Relaxed surfaces of NiNLi2 (P-3m1)

Miller indices refer to the conventional cell with roughly a = 3.7 Å, c = 3.6 Å. A slab's termination, or an adsorbate's site, needn't be the most stable one. Unless it was free, the lattice is the bulk crystal's, which may come from another functional.

A (10-10) slab (32 Li, 16 N and 16 Ni atoms), relaxed in r2SCAN:
64
Lattice="5.1018 0 0 0.7043 10.2548 0 0 0 25.9817" pbc="T T F"
Li 4.997 0.095 7.044
Li 2.63 2.664 7.044
Li 5.35 5.223 7.044
Li 2.982 7.791 7.044
Ni 5.268 2.558 8.033
Ni 2.898 5.116 8.029
Ni 5.62 7.685 8.033
Ni 3.25 10.243 8.029
N 1.359 1.271 8.09
N 4.083 3.836 8.082
N 1.711 6.398 8.09
N 4.435 8.963 8.082
Li 3.03 2.208 9.239
Li 0.649 4.772 9.239
Li 3.382 7.335 9.239
Li 1.001 9.899 9.239
Li 0.995 1.642 10.248
Li 3.715 4.211 10.249
Li 1.347 6.769 10.248
Li 4.067 9.339 10.249
Ni 3.865 1.283 11.396
N 2.68 2.561 11.38
Ni 1.495 3.838 11.395
N 5.405 5.125 11.378
Ni 4.217 6.411 11.396
N 3.032 7.688 11.38
Ni 1.848 8.965 11.395
N 5.757 10.252 11.378
Li 1.557 1.01 12.421
Li 4.278 3.579 12.42
Li 1.909 6.137 12.421
Li 4.63 8.706 12.42
Li 4.801 0.256 13.562
Li 2.42 2.825 13.561
Li 5.153 5.383 13.562
Li 2.772 7.952 13.561
N 1.297 1.274 14.601
Ni 5.214 2.551 14.586
N 4.025 3.837 14.604
Ni 2.833 5.124 14.587
N 1.649 6.401 14.601
Ni 5.566 7.679 14.586
N 4.378 8.965 14.604
Ni 3.186 10.252 14.587
Li 2.982 2.193 15.734
Li 0.614 4.751 15.733
Li 3.334 7.32 15.734
Li 0.966 9.878 15.733
Li 0.946 1.627 16.743
Li 3.68 4.19 16.742
Li 1.299 6.754 16.743
Li 4.032 9.317 16.742
Ni 3.81 1.277 17.949
N 2.618 2.564 17.892
N 5.348 5.126 17.9
Ni 4.162 6.404 17.949
N 2.97 7.691 17.892
N 5.7 10.253 17.9
Ni 1.431 3.846 17.953
Ni 1.783 8.973 17.953
Li 1.347 1.171 18.937
Li 4.081 3.739 18.938
Li 1.699 6.298 18.937
Li 4.433 8.866 18.938

A (21-30) slab (72 Li, 36 N and 36 Ni atoms, net moment 0.9 μB), relaxed in r2SCAN with the first 48 atoms held:
144
Lattice="10.5158 0 0 4.7556 13.1447 0 0 0 24.726" pbc="T T F"
Li 10.65 0.407 10.722
Li 11.837 3.686 10.722
Li 13.027 6.979 10.722
Li 14.215 10.258 10.722
Ni 2.586 0.958 11.132
N 3.177 2.596 11.132
Ni 3.768 4.235 11.132
N 4.366 5.882 11.132
Ni 4.963 7.53 11.132
N 5.555 9.169 11.132
Ni 6.146 10.807 11.132
N 6.744 12.455 11.132
Li 5.033 1.507 11.542
Li 6.22 4.786 11.542
Li 7.411 8.079 11.542
Li 8.598 11.358 11.542
Li 7.315 1.576 11.953
Li 8.505 4.869 11.953
Li 9.693 8.149 11.953
Li 10.883 11.442 11.953
N 9.171 0.487 12.363
Ni 9.762 2.125 12.363
N 10.36 3.773 12.363
Ni 10.957 5.42 12.363
N 11.549 7.059 12.363
Ni 12.14 8.697 12.363
N 12.737 10.345 12.363
Ni 13.335 11.993 12.363
Li 1.698 2.676 12.773
Li 2.889 5.969 12.773
Li 4.076 9.249 12.773
Li 5.266 12.542 12.773
Li 3.983 2.76 13.184
Li 5.171 6.039 13.184
Li 6.361 9.332 13.184
Li 7.549 12.611 13.184
Ni 5.24 0.015 13.594
N 5.838 1.663 13.594
Ni 6.435 3.311 13.594
N 7.027 4.949 13.594
Ni 7.618 6.588 13.594
N 8.215 8.235 13.594
Ni 8.813 9.883 13.594
N 9.404 11.522 13.594
Li 7.692 0.567 14.004
Li 8.882 3.86 14.004
Li 10.07 7.139 14.004
Li 11.26 10.432 14.004
Li 1.797 3.1 7.044
Li 2.981 6.383 7.045
Li 4.185 9.668 7.044
Li 5.361 12.961 7.045
Ni 3.044 0.703 7.547
Ni 4.226 3.978 7.549
Ni 5.42 7.266 7.548
Ni 6.608 10.559 7.549
N 3.636 2.342 7.561
N 4.825 5.623 7.567
N 6.016 8.914 7.57
N 7.208 12.206 7.568
Li 5.435 1.508 7.662
Li 6.623 4.782 7.664
Li 7.809 8.084 7.655
Li 9.006 11.363 7.666
Li 8.117 1.018 8.207
Li 9.305 4.316 8.213
Li 10.494 7.592 8.208
Li 11.685 10.889 8.213
Ni 10.459 1.848 8.641
Ni 11.655 5.141 8.642
Ni 12.839 8.42 8.64
Ni 14.035 11.712 8.641
N 9.881 0.203 8.7
N 11.068 3.486 8.708
N 12.258 6.776 8.7
N 13.447 10.058 8.707
Li 2.367 2.505 9.153
Li 3.554 5.792 9.153
Li 4.747 9.08 9.153
Li 5.933 12.368 9.153
Li 4.63 2.499 9.518
Li 5.815 5.777 9.515
Li 7.002 9.061 9.513
Li 8.194 12.353 9.516
N 6.523 1.387 9.646
Ni 7.131 3.03 9.597
N 7.712 4.673 9.642
Ni 8.312 6.311 9.597
N 8.901 7.96 9.647
Ni 9.507 9.603 9.598
N 10.09 11.245 9.643
Ni 10.691 12.882 9.598
Li 8.352 0.262 10.311
Li 9.543 3.558 10.314
Li 10.729 6.834 10.311
Li 11.92 10.128 10.314
Li 9.99 0.712 14.415
Li 11.178 3.99 14.412
Li 12.369 7.283 14.415
Li 13.554 10.56 14.412
Ni 1.891 1.236 15.128
N 2.492 2.873 15.083
Ni 3.074 4.515 15.128
N 3.681 6.158 15.079
Ni 4.269 7.807 15.129
N 4.869 9.445 15.084
Ni 5.45 11.088 15.129
N 6.058 12.731 15.08
Li 4.388 1.765 15.21
Li 5.579 5.057 15.213
Li 6.766 8.341 15.211
Li 7.951 11.619 15.208
Li 6.648 1.75 15.573
Li 7.834 5.038 15.573
Li 9.028 8.326 15.573
Li 10.214 11.612 15.573
N 8.461 0.77 16.026
N 9.65 4.06 16.019
N 10.839 7.342 16.026
N 12.029 10.632 16.018
Ni 9.062 2.406 16.085
Ni 10.259 5.698 16.086
Ni 11.442 8.977 16.084
Ni 12.638 12.27 16.085
Li 11.412 3.229 16.513
Li 12.603 6.526 16.518
Li 13.792 9.802 16.513
Li 14.98 13.1 16.519
Li 3.576 2.754 17.06
Li 4.772 6.034 17.071
Li 5.958 9.336 17.062
Li 7.146 12.61 17.064
Ni 4.782 0.27 17.179
N 5.373 1.912 17.158
Ni 5.973 3.558 17.177
N 6.566 5.204 17.156
Ni 7.161 6.852 17.178
N 7.756 8.495 17.159
Ni 8.355 10.14 17.177
N 8.945 11.776 17.165
Li 7.22 1.157 17.681
Li 8.397 4.45 17.682
Li 9.6 7.734 17.681
Li 10.784 11.018 17.682
